Relaxed point defects in InAlP2 (P-4m2)

Each is one defect in a periodic cell, named by the atoms that it adds and removes. Nearby atoms may have rearranged, and its site needn't be the most stable one. Unless it was free, the lattice is the bulk crystal's, which may come from another functional.

Zn in place of one In atom (Al12In11P24Zn, charge -1), relaxed in r2SCAN:
48
Lattice="-4.0164 -8.0328 -5.6932 4.0164 -8.0328 5.6932 -8.0328 4.0164 5.6932" pbc="T T T"
Al -2.049 -10.037 -2.885
Al -5.989 -6.034 -2.886
Al -2.05 -6.034 -2.886
P -2.001 -12.043 -1.566
P -6.026 -8.034 -1.56
P -2.014 -8.036 -1.559
P -6.035 -4.028 -1.569
P -2.011 -4.026 -1.568
In -4.002 -12.055 -0.002
In 0.006 -12.091 0.023
In -4.021 -8.042 0.002
In -0.003 -8.033 -0.003
In -8.085 -4.022 -0.042
In -4.022 -4.01 -0.012
In -0.004 -3.973 0.02
Zn -0.003 -0.002 0.006
P -0.005 -14.168 1.466
P -8.041 -6.019 1.543
P -4.015 -6.022 1.549
P -8.04 -2.019 1.54
P -4.013 -2.003 1.547
P -0.003 -1.899 1.467
P -4.026 -10.049 1.565
P 0.015 -10.042 1.556
P 0.015 -6.02 1.555
Al -2 -10.043 2.843
Al -6.033 -6.03 2.84
Al -1.997 -6.027 2.842
Al -6.029 -2.006 2.834
Al -1.969 -1.998 2.807
Al -6.039 -10.082 2.881
Al 2.02 -10.004 2.883
Al 2.021 -6.062 2.883
P -6.022 -8.037 4.136
P -1.986 -8.033 4.141
P -6.022 -4.017 4.133
P -1.995 -4.007 4.123
P -6.035 0 4.131
P -6.151 -12.05 4.217
P 2.125 -8.032 4.22
In -4.006 -8.034 5.693
In 0.059 -8.023 5.678
In -4.005 -4.01 5.688
In -4.021 0.002 5.686
P -4.016 -6.021 7.24
P -4.017 -2.003 7.243
P -0.009 -6.02 7.257
Al -2.02 -5.986 8.572

Zn in place of one In atom (Al12In11P24Zn, charge +1), relaxed in r2SCAN:
48
Lattice="-4.0164 -8.0328 -5.6932 4.0164 -8.0328 5.6932 -8.0328 4.0164 5.6932" pbc="T T T"
P -4.022 -6.831 -4.021
Al -2.017 -9.871 -2.8
Al -6.043 -6.155 -2.809
P -2.084 -12.011 -1.63
P -6.003 -4.078 -1.594
P -2.101 -4.063 -1.645
P -6.121 -8.014 -1.375
P -1.954 -8.012 -1.371
In -8.044 -4.044 -0.05
In -4.019 -12.049 0.022
In -4.045 -4.016 0.023
In -8.117 -8.004 0.128
In -4.039 -8.022 0.064
P -8.022 -2.043 1.533
P -4.006 -1.991 1.55
P -4.006 -10.051 1.565
P 0.008 -10.112 1.571
P -8.062 -5.97 1.605
P -4.032 -6.006 1.587
P -0.008 -5.959 1.581
P -0.022 -1.184 1.687
Al -6.016 -10.087 2.833
Al -10.016 -2.162 2.849
Al -6.019 -2.021 2.834
Al -2.018 -10.073 2.859
Al -6.038 -6.002 2.868
Al -2.031 -5.999 2.871
Al -2.039 -1.859 2.902
P -6.047 -12.067 4.118
P -5.974 -8.066 4.116
P 2.024 -8.054 4.094
P -1.984 -8.042 4.122
P -1.961 -3.952 4.099
P -5.99 0.025 4.117
P -6.006 -4.002 4.166
In -8.075 -0.198 5.45
In -8.051 -7.87 5.467
In -3.976 -8.053 5.702
In 0.041 -8.047 5.66
In -3.967 -3.99 5.667
In -7.957 -4.016 5.771
P -3.981 -6.023 7.203
P 0.03 -6.05 7.216
P -4.02 -2.019 7.263
Al -5.981 -6.03 8.5
Al -1.979 -5.998 8.501
Al -6.011 -2.025 8.534
Zn -4.022 -4.034 10.941

Zn in place of one In atom (Al12In11P24Zn, atomic moments summing to 0.5 μB), loosely relaxed in r2SCAN:
48
Lattice="-4.0164 -8.0328 -5.6932 4.0164 -8.0328 5.6932 -8.0328 4.0164 5.6932" pbc="T T T"
Al -6.015 -6.044 -2.867
P -2.015 -12.046 -1.568
P -6.03 -4.032 -1.569
P -2.028 -4.021 -1.568
P -6.031 -8.035 -1.545
P -2.018 -8.033 -1.539
In -4.029 -8.042 0.015
In -8.076 -4.022 -0.039
In -4.032 -4.012 -0.001
P -0.004 -14.189 1.494
P -8.034 -2.02 1.544
P -4.019 -2 1.546
P -0.004 -1.876 1.493
P -4.025 -10.054 1.564
P 0.01 -10.057 1.559
P -8.032 -6.017 1.553
P -4.015 -6.022 1.552
P 0.012 -6.006 1.559
Al -2.011 -10.049 2.848
Al -10.055 -6.004 2.819
Al -6.025 -6.029 2.845
Al -2.008 -6.026 2.848
Al -10.057 -2.028 2.817
Al -6.028 -2.007 2.837
Al -1.997 -1.987 2.824
Al -6.033 -10.079 2.873
P -6.013 -8.042 4.139
P -1.985 -8.036 4.137
P -6.016 -4.016 4.136
P -1.992 -4.005 4.122
P -6.026 0.006 4.133
P -6.133 -12.05 4.213
P 2.111 -8.035 4.217
In -8.028 -8.084 5.674
In -4 -8.035 5.694
In 0.046 -8.025 5.679
In -8.026 -4.018 5.676
In -4.002 -4.01 5.685
In 0.005 -4.023 5.696
In -4.025 0.005 5.695
In -8.039 0.051 5.669
P -4.012 -6.019 7.24
P -4.011 -2.006 7.246
P -0.011 -6.024 7.253
Al -6.006 -5.994 8.559
Al -2.018 -5.988 8.562
Al -6.004 -2.043 8.56
Zn -4.014 -4.01 11.324

Ag in place of one In atom (AgAl12In11P24, charge -2), relaxed in r2SCAN:
48
Lattice="-4.0164 -8.0328 -5.6932 4.0164 -8.0328 5.6932 -8.0328 4.0164 5.6932" pbc="T T T"
Al -2.057 -10.061 -2.858
Al -5.971 -6.007 -2.871
Al -2.054 -5.999 -2.861
P -1.989 -12.071 -1.556
P -6.026 -8.028 -1.559
P -2.006 -8.028 -1.565
P -6.031 -4.006 -1.546
P -1.994 -3.995 -1.546
In -8.102 -4.012 -0.051
In 0.001 -12.122 0.043
In -4.012 -8.034 -0.016
In -0.01 -8.031 -0.001
Ag -12.037 -4.018 -0.004
In -4.011 -3.997 -0.007
In 0.001 -3.94 0.044
P 0.007 -14.115 1.544
P -4.012 -10.041 1.535
P 0.002 -10.046 1.535
P -8.054 -6.013 1.546
P -4.024 -6.021 1.548
P -0.009 -6.015 1.535
P -8.049 -2.017 1.549
P -4.008 -1.993 1.558
P 0.002 -1.948 1.552
Al -2.001 -10.043 2.836
Al -6.044 -6.036 2.838
Al -2.006 -6.035 2.843
Al -6.03 -1.997 2.835
Al -1.959 -2.016 2.83
Al -6.02 -10.093 2.855
Al 1.997 -9.994 2.869
Al 1.988 -6.077 2.867
P -6.083 -12.056 4.133
P -6.035 -8.047 4.129
P -2.006 -8.039 4.141
P 2.074 -8.035 4.147
P -6.026 -4.018 4.131
P -2.011 -4.028 4.143
P -6.031 0.009 4.136
In 0.075 -8.031 5.645
In -4.022 -8.037 5.69
In -4.015 -4.022 5.701
In 0.02 -4.037 5.687
In -4.016 0.003 5.689
P -4.018 -6.031 7.244
P 0.021 -6.042 7.239
P -4.026 -2.006 7.241
Al -1.987 -5.985 8.545

Ag in place of one In atom (AgAl12In11P24, atomic moments summing to 1.1 μB), relaxed in r2SCAN:
48
Lattice="-4.0164 -8.0328 -5.6932 4.0164 -8.0328 5.6932 -8.0328 4.0164 5.6932" pbc="T T T"
Al -2.012 -10.03 -2.822
Al -6.029 -6.03 -2.823
Al -2.015 -6.029 -2.821
P -1.993 -12.063 -1.552
P -6.038 -8.028 -1.527
P -2.004 -8.031 -1.521
P -6.07 -4.015 -1.536
P -2.034 -4.006 -1.54
In -3.998 -12.059 -0.001
In -4.022 -8.032 0.016
Ag -12.041 -4.014 0.004
In -8.132 -4.013 -0.006
In -4.047 -4.01 0.016
In -0.006 -3.939 -0.002
P 0.009 -10.072 1.548
P 0.014 -5.996 1.544
P -8.058 -2.006 1.545
P -0.004 -14.131 1.588
P -4.004 -10.052 1.553
P -8.057 -6.016 1.551
P -4.014 -6.022 1.564
P -4.015 -1.998 1.561
P -0.002 -1.93 1.584
Al -6.035 -10.05 2.816
Al -1.998 -10.053 2.848
Al -6.037 -6.024 2.836
Al -1.99 -6.021 2.844
Al -6.043 -2.004 2.834
Al -2.008 -1.993 2.867
P -6.12 -12.058 4.089
P -6.014 -8.045 4.117
P -1.951 -8.037 4.128
P 2.104 -8.037 4.101
P -6.03 -4.016 4.124
P -1.991 -4.017 4.137
P -6.045 0.011 4.119
In -8.009 -8.111 5.691
In -3.988 -8.05 5.66
In 0.096 -8.038 5.683
In -8.02 -4.018 5.7
In -4.015 -4.015 5.669
In -4.045 0.021 5.682
P -4.018 -6.039 7.195
P 0.015 -6.032 7.24
P -4.014 -1.997 7.204
Al -6.001 -6.036 8.521
Al -2.023 -6.027 8.498
Al -5.997 -2.007 8.519

Ag in place of one In atom (AgAl12In11P24, charge +2), relaxed in r2SCAN:
48
Lattice="-4.0164 -8.0328 -5.6932 4.0164 -8.0328 5.6932 -8.0328 4.0164 5.6932" pbc="T T T"
Ag -4.02 -8.023 -5.685
Al -1.981 -10.008 -2.802
Al -1.992 -6.053 -2.794
Al -6.073 -6.043 -2.798
P -1.995 -12.062 -1.548
P -6.041 -8.026 -1.515
P -2.011 -8.035 -1.489
P -6.091 -4.021 -1.531
P -2.058 -4.014 -1.536
In -3.998 -12.044 0.002
In -4.035 -8.035 0.038
In -8.155 -4.02 0.024
In -4.065 -4.021 0.035
P 0.035 -5.993 1.55
P -8.071 -2.002 1.539
P -0.013 -14.16 1.605
P -3.998 -10.058 1.57
P 0.01 -10.084 1.561
P -8.055 -6.028 1.556
P -4.008 -6.026 1.572
P -4.027 -1.998 1.551
P -0.006 -1.898 1.597
Al -6.044 -10.026 2.797
Al -6.025 -6.019 2.838
Al -1.978 -6.001 2.837
Al -6.054 -2.011 2.829
Al -1.998 -10.06 2.861
Al -2.047 -1.971 2.882
P -6.167 -12.067 4.074
P -6 -8.047 4.114
P -1.92 -8.028 4.11
P 2.139 -8.041 4.082
P -6.028 -4.014 4.114
P -1.969 -4.004 4.124
P -6.055 0.008 4.106
In -3.964 -8.058 5.647
In -4.01 -4.01 5.639
In -7.993 -8.117 5.664
In 0.111 -8.037 5.701
In -8.003 -4.026 5.686
In -4.061 0.029 5.672
In -8.041 0.083 5.665
P -4.022 -6.037 7.163
P 0.005 -6.022 7.234
P -3.997 -1.996 7.179
Al -5.979 -6.079 8.491
Al -2.054 -6.054 8.466
Al -5.956 -1.974 8.486

Ag in place of one In atom (AgAl12In11P24, charge -1, atomic moments summing to 0.6 μB), relaxed in r2SCAN:
48
Lattice="-4.0164 -8.0328 -5.6932 4.0164 -8.0328 5.6932 -8.0328 4.0164 5.6932" pbc="T T T"
Al -6.011 -6.041 -2.852
Al -2.018 -10.031 -2.835
Al -2.003 -6.021 -2.841
P -2.004 -12.072 -1.568
P -6.018 -4.024 -1.561
P -2.012 -3.997 -1.558
P -6.041 -8.033 -1.53
P -1.996 -8.024 -1.534
In -8.083 -4.013 -0.053
In -4.016 -8.03 0
In -4.018 -4.004 0.002
In -0.003 -3.918 0.001
Ag 0 -0.007 0.002
P 0.001 -10.081 1.525
P -4.007 -10.045 1.534
P -8.047 -6.004 1.549
P -0.002 -5.989 1.536
P -8.036 -2.014 1.538
P 0.017 -14.149 1.577
P -4.027 -6.019 1.553
P -4.02 -1.994 1.554
P -0.012 -1.917 1.591
Al -6.013 -10.085 2.84
Al -2.003 -10.055 2.831
Al 2.003 -10.008 2.845
Al -6.042 -6.026 2.845
Al -2.009 -6.03 2.839
Al -6.034 -1.993 2.839
Al 2.006 -6.073 2.853
Al -2.011 -2.002 2.86
P -6.074 -12.041 4.141
P -6.021 -8.051 4.118
P -2.004 -8.043 4.122
P 2.056 -8.047 4.143
P -6.023 -4.009 4.134
P -2.006 -4.026 4.139
P -6.031 0.024 4.129
In 0.051 -8.039 5.645
In -8.024 -8.128 5.687
In -4.012 -8.034 5.681
In -8.023 -4.016 5.703
In -4.014 -4.018 5.696
In 0.015 -4.032 5.69
In -4.037 0.01 5.705
P -4.014 -6.03 7.233
P 0.014 -6.043 7.229
P -4.019 -2.005 7.237
Al -1.993 -5.976 8.536

Ag in place of one In atom (AgAl12In11P24, charge +1, atomic moments summing to 0.5 μB), relaxed in r2SCAN:
48
Lattice="-4.0164 -8.0328 -5.6932 4.0164 -8.0328 5.6932 -8.0328 4.0164 5.6932" pbc="T T T"
Ag -4.023 -8.031 -5.676
Al -1.983 -10.007 -2.808
Al -6.057 -6.057 -2.815
P -2 -12.065 -1.558
P -6.047 -8.034 -1.511
P -2.002 -8.026 -1.5
P -6.062 -4.03 -1.55
P -2.049 -4.004 -1.543
In -4.001 -12.055 0
In -4.027 -8.031 0.025
In -8.123 -4.014 -0.006
In -4.057 -4.019 0.024
P -4.002 -10.054 1.549
P 0.005 -10.089 1.541
P 0.019 -5.987 1.547
P -8.05 -2.003 1.538
P 0.009 -14.16 1.607
P -8.049 -6.014 1.555
P -4.014 -6.024 1.567
P -4.027 -2 1.556
P -0.013 -1.899 1.611
Al -2.004 -10.063 2.843
Al -6.029 -10.041 2.806
Al -6.03 -6.018 2.841
Al -1.994 -6.018 2.841
Al -6.047 -2.001 2.836
Al -10.012 -2.024 2.886
Al -2.047 -1.984 2.883
P -6.125 -12.044 4.104
P 2.101 -8.051 4.107
P -6 -8.045 4.113
P -1.947 -8.042 4.113
P -6.022 -4.009 4.123
P -1.984 -4.017 4.132
P -6.046 0.021 4.118
In -7.998 -8.125 5.659
In -3.978 -8.048 5.657
In 0.081 -8.042 5.684
In -8.004 -4.021 5.692
In -4.013 -4.011 5.664
In -4.057 0.024 5.691
In -8.042 0.095 5.664
P -4.017 -6.033 7.19
P 0.008 -6.033 7.231
P -4.007 -1.998 7.205
Al -6.001 -6.049 8.499
Al -2.032 -6.019 8.493
Al -5.982 -2.005 8.507

Ge in place of one P atom (Al12GeIn12P23, charge +1), relaxed in r2SCAN:
48
Lattice="-4.0164 -8.0328 -5.6932 4.0164 -8.0328 5.6932 -8.0328 4.0164 5.6932" pbc="T T T"
Ge -4.017 -6.027 -3.914
Al -6.189 -6.013 -2.76
P -2.072 -12.06 -1.632
P -6.057 -8.037 -1.512
P -1.977 -8.047 -1.502
P -6.07 -4.002 -1.501
P -1.988 -3.986 -1.496
In -8.051 -8.033 0.039
In -4.02 -8.017 -0.003
In -4.029 -4.011 0.01
In -8.059 -3.994 0.052
P -4.004 -10.05 1.507
P -4.011 -6.02 1.542
P -0.017 -6.032 1.517
P -0.012 -10.207 1.555
P -8.026 -6.016 1.568
P -7.974 -1.99 1.579
P -4.005 -2.001 1.555
P 0.006 -1.854 1.555
Al -5.999 -10.049 2.791
Al -10.019 -5.977 2.841
Al -6.007 -6.014 2.832
Al -2.011 -6.03 2.833
Al -2.044 -10.078 2.851
Al -5.99 -2.005 2.871
Al -2.019 -1.974 2.852
Al -9.882 -1.994 2.954
P -5.983 -12.038 4.099
P -5.968 -8.052 4.089
P -2.003 -8.048 4.107
P 1.933 -8.044 4.07
P -6.004 -4.029 4.145
P -1.998 -4.01 4.104
P -6.014 0.014 4.152
In -8.042 -8.106 5.477
In -3.992 -8.044 5.691
In -0.022 -8.043 5.694
In -7.996 -4.091 5.702
In -3.99 -4.019 5.679
In -0.014 -4.028 5.678
In -8.005 0.065 5.706
P -4.024 -6.029 7.226
P -0.06 -6.028 7.225
P -4.018 -2.023 7.243
Al -6.01 -6.073 8.52
Al -2.038 -6.033 8.529
Al -6.049 -2.027 8.479
In -4.038 -3.925 11.185

Ge in place of one P atom (Al12GeIn12P23, charge +3), loosely relaxed in r2SCAN:
48
Lattice="-4.0164 -8.0328 -5.6932 4.0164 -8.0328 5.6932 -8.0328 4.0164 5.6932" pbc="T T T"
Ge -3.839 -7.019 -3.579
Al -2.015 -9.945 -2.857
Al -6.12 -6.222 -2.67
P -2.124 -11.991 -1.605
P -2.213 -7.905 -1.616
P -5.967 -4.099 -1.601
P -2.073 -3.965 -1.648
P -6.188 -8.131 -1.33
In -0.014 -7.871 0.012
In -7.943 -4.056 -0.007
In -4.026 -4.049 0.012
In -4.132 -8.023 0.116
P -7.817 -1.997 1.449
P -0.064 -10.003 1.498
P -0.066 -5.851 1.547
P -4.009 -10.061 1.56
P -8.052 -5.985 1.607
P -4.032 -6.004 1.595
P -3.974 -2.039 1.554
P -0.063 -1.623 1.64
Al -6.02 -10.036 2.8
Al 1.967 -5.977 2.812
Al -9.652 -1.923 2.809
Al -2.037 -10.089 2.857
Al -6.032 -5.996 2.864
Al -2.042 -6.01 2.882
Al -5.938 -1.995 2.874
Al -2.092 -1.989 2.958
P -5.843 -12.076 4.023
P 1.903 -8.021 4.042
P -5.962 -8.052 4.117
P -1.964 -8.057 4.096
P -6.065 -3.993 4.16
P -2.023 -4.023 4.173
P -6.023 0.035 4.15
In -8.05 -7.671 5.363
In -8.084 0.114 5.594
In -0.015 -8.095 5.705
In -3.943 -7.989 5.656
In -4.04 -3.993 5.71
In -0.039 -4.033 5.742
In -4.156 -0.007 5.851
P 0.079 -6.089 7.206
P -3.983 -6.018 7.222
P -4.056 -2.035 7.31
Al -6.033 -6.003 8.413
Al -1.935 -6.067 8.465
In -3.955 -4.221 10.866

Ge in place of one P atom (Al12GeIn12P23, charge +2, atomic moments summing to 0.5 μB), relaxed in r2SCAN:
48
Lattice="-4.0164 -8.0328 -5.6932 4.0164 -8.0328 5.6932 -8.0328 4.0164 5.6932" pbc="T T T"
Ge -4.016 -6.039 -3.906
Al -6.222 -6.014 -2.714
P -2.071 -12.068 -1.636
P -2 -8.062 -1.517
P -6.063 -8.049 -1.529
P -6.055 -3.997 -1.509
P -1.988 -3.983 -1.512
In -4.03 -8.029 0.008
In -8.066 -4.009 0.045
In -4.023 -4.021 0.018
P -0.012 -10.203 1.549
P -4.009 -10.059 1.504
P -4.012 -6.03 1.536
P -0.015 -6.032 1.506
P -4.013 -2.004 1.541
P 0.002 -1.864 1.55
P -8.024 -6.023 1.556
P -7.991 -1.994 1.556
Al -6.003 -10.055 2.782
Al -2.045 -10.073 2.838
Al -10.018 -5.995 2.828
Al -6.007 -6.027 2.824
Al -2.01 -6.033 2.82
Al -2.028 -1.987 2.837
Al -5.99 -2.017 2.859
Al -9.836 -1.999 3
P -5.978 -12.047 4.088
P -5.97 -8.062 4.083
P -1.996 -8.048 4.094
P 1.946 -8.047 4.06
P -6.019 -4.037 4.127
P -1.998 -4.015 4.09
P -6.014 0.009 4.119
In -8.039 -8.098 5.475
In -0.014 -8.054 5.675
In -3.987 -8.038 5.67
In -7.994 -4.089 5.698
In -3.991 -4.021 5.662
In -0.014 -4.026 5.668
In -4.053 -0.009 5.736
In -7.989 0.061 5.705
P -4.014 -6.03 7.205
P -0.035 -6.036 7.201
P -4.018 -2.034 7.228
Al -5.997 -6.067 8.501
Al -2.026 -6.033 8.508
Al -6.047 -2.029 8.467
In -4.031 -3.941 11.182

Ge in place of one P atom (Al24GeIn24P47, charge -1), relaxed in r2SCAN:
96
Lattice="0 8.0328 11.3865 8.0328 -12.0491 0 8.0328 12.0491 0" pbc="T T T"
In 8.032 -12.029 0.014
In 8.033 -8.056 0.009
In 4.016 -4.013 0
In 8.032 -4.001 0.01
In 12.049 -4.014 0.001
In 8.032 0.014 0.004
In 8.032 8.024 0.002
P 8.029 -5.998 1.538
P 4.014 -2.003 1.548
P 12.05 -2.004 1.549
P 4.012 6.022 1.546
P 8.032 6.009 1.544
P 12.051 6.022 1.544
P 8.031 10.013 1.543
Ge 8.031 -10.042 1.593
P 8.03 -1.987 1.553
P 4.053 2.01 1.554
P 8.032 2.015 1.553
P 12.01 2.011 1.554
Al 6.03 -6.02 2.842
Al 10.028 -6.019 2.839
Al 6.019 -2.002 2.849
Al 10.04 -2.001 2.847
Al 6.037 2.009 2.848
Al 10.025 2.01 2.848
Al 6.021 6.022 2.84
Al 10.04 6.021 2.839
Al 6.03 10.04 2.845
Al 10.031 10.041 2.844
Al 2.052 2.011 2.865
Al 14.008 2.008 2.865
P 6.022 -4.01 4.144
P 10.044 -4.01 4.142
P 10.042 0.002 4.149
P 6.026 4.019 4.142
P 10.037 4.02 4.142
P 6.021 8.027 4.141
P 10.042 8.027 4.139
P 2.037 -0.014 4.16
P 6.024 0.002 4.15
P 14.032 -0.016 4.16
P 2.034 4.038 4.153
P 14.032 4.034 4.154
In 8.033 -8.035 5.666
In 8.033 -4.016 5.695
In 4.021 -0.016 5.715
In 8.033 0 5.7
In 12.046 -0.014 5.713
In 4.021 4.036 5.698
In 8.031 4.023 5.694
In 12.042 4.035 5.699
In 4.016 8.036 5.698
In 8.032 8.038 5.69
In 12.046 8.035 5.697
In 8.034 12.054 5.672
P 8.029 -6.034 7.233
P 8.031 -2.009 7.247
P 4.011 2.017 7.234
P 8.031 2.016 7.243
P 12.052 2.017 7.235
P 4.027 6.029 7.249
P 8.031 6.031 7.245
P 12.035 6.03 7.249
P 8.03 10.046 7.24
P 8.031 14.059 7.232
P 4.008 10.033 7.26
P 12.054 10.03 7.261
Al 6.013 2.016 8.532
Al 10.047 2.018 8.533
Al 2.008 6.02 8.529
Al 6.025 6.035 8.546
Al 10.035 6.036 8.547
Al 14.05 6.021 8.532
Al 6.022 10.04 8.542
Al 10.036 10.041 8.541
Al 6.024 14.056 8.534
Al 10.036 14.057 8.533
Al 6.027 -2.014 8.557
Al 10.034 -2.013 8.557
P 6.029 0.02 9.809
P 10.036 0.021 9.809
P 2.008 4.012 9.831
P 6.028 4.025 9.835
P 10.039 4.026 9.835
P 14.057 4.011 9.832
P 2.001 8.009 9.815
P 6.023 8.036 9.845
P 10.043 8.039 9.844
P 14.064 8.01 9.818
P 6.016 12.05 9.833
P 10.047 12.051 9.832
In 3.991 8.043 11.382
In 12.072 8.043 11.384
In 3.992 12.041 11.38
In 8.032 12.043 11.376
In 12.072 12.042 11.379

Ge in place of one P atom (Al24GeIn24P47, atomic moments summing to 0.6 μB), relaxed in r2SCAN:
96
Lattice="0 8.0328 11.3865 8.0328 -12.0491 0 8.0328 12.0491 0" pbc="T T T"
In 4.016 -4.011 0.01
In 8.033 -4.043 0.015
In 12.048 -4.011 0.01
In 4.013 0.011 0.016
In 8.031 0.003 0.017
In 12.048 0.011 0.016
In 4.015 4.014 0.012
In 12.048 4.014 0.011
In 8.03 8.073 0.006
P 8.03 -6.084 1.55
P 8.028 6.042 1.546
P 4.014 -2.003 1.557
P 8.03 -2.019 1.56
P 12.046 -2.003 1.558
P 4.062 2.013 1.566
P 8.031 2.018 1.56
P 11.998 2.014 1.566
P 4.014 6.026 1.554
P 12.045 6.025 1.554
P 8.03 10.103 1.556
Ge 8.031 -10.032 1.676
Al 6.022 6.032 2.848
Al 10.033 6.031 2.848
Al 6.016 -6.038 2.853
Al 10.042 -6.035 2.854
Al 6.019 -2.008 2.858
Al 10.039 -2.008 2.856
Al 2.1 2.019 2.91
Al 6.043 2.013 2.863
Al 10.015 2.012 2.863
Al 13.96 2.01 2.907
Al 6.016 10.062 2.857
Al 10.043 10.064 2.858
P 6.024 -4.022 4.144
P 10.04 -4.02 4.144
P 6.03 4.027 4.149
P 6.029 8.04 4.138
P 10.032 8.04 4.138
P 2.036 -0.005 4.183
P 6.028 -0.001 4.155
P 10.037 -0.001 4.155
P 14.028 -0.009 4.184
P 2.04 4.041 4.185
P 10.031 4.026 4.15
P 14.028 4.032 4.181
In 8.032 -4.019 5.697
In 4.031 -0.006 5.726
In 8.033 0.001 5.707
In 12.034 -0.007 5.726
In -0.001 4.014 5.69
In 4.037 4.038 5.721
In 8.03 4.027 5.706
In 12.026 4.035 5.717
In 4.022 8.033 5.692
In 8.03 8.041 5.7
In 12.04 8.032 5.69
In 8.032 12.061 5.695
P 8.028 -6.027 7.247
P 8.031 -2.012 7.248
P 8.028 10.048 7.248
P 4.014 2.019 7.253
P 8.031 2.015 7.253
P 12.047 2.019 7.252
P 4.031 6.038 7.261
P 8.03 6.033 7.255
P 12.028 6.036 7.259
P 4.018 10.029 7.252
P 12.039 10.028 7.251
P 8.031 14.064 7.251
Al 6.011 -2.015 8.53
Al 10.047 -2.013 8.533
Al 6.016 2.02 8.54
Al 10.043 2.023 8.539
Al 2.01 6.023 8.534
Al 14.045 6.019 8.533
Al 6.024 10.041 8.549
Al 10.03 10.043 8.548
Al 6.023 14.063 8.547
Al 10.036 14.065 8.549
Al 6.029 6.035 8.56
Al 10.028 6.037 8.56
P 5.998 0.002 9.809
P 10.066 0.006 9.808
P 2.008 4.026 9.843
P 6.028 4.019 9.848
P 10.038 4.02 9.848
P 14.054 4.023 9.842
P 2.027 8.03 9.82
P 14.032 8.026 9.817
P 6.019 12.054 9.838
P 10.043 12.054 9.839
P 6.027 8.039 9.854
P 10.036 8.041 9.853
In 8.026 -3.96 11.314
In 8.033 -0.049 11.302
In 8.03 12.057 11.384
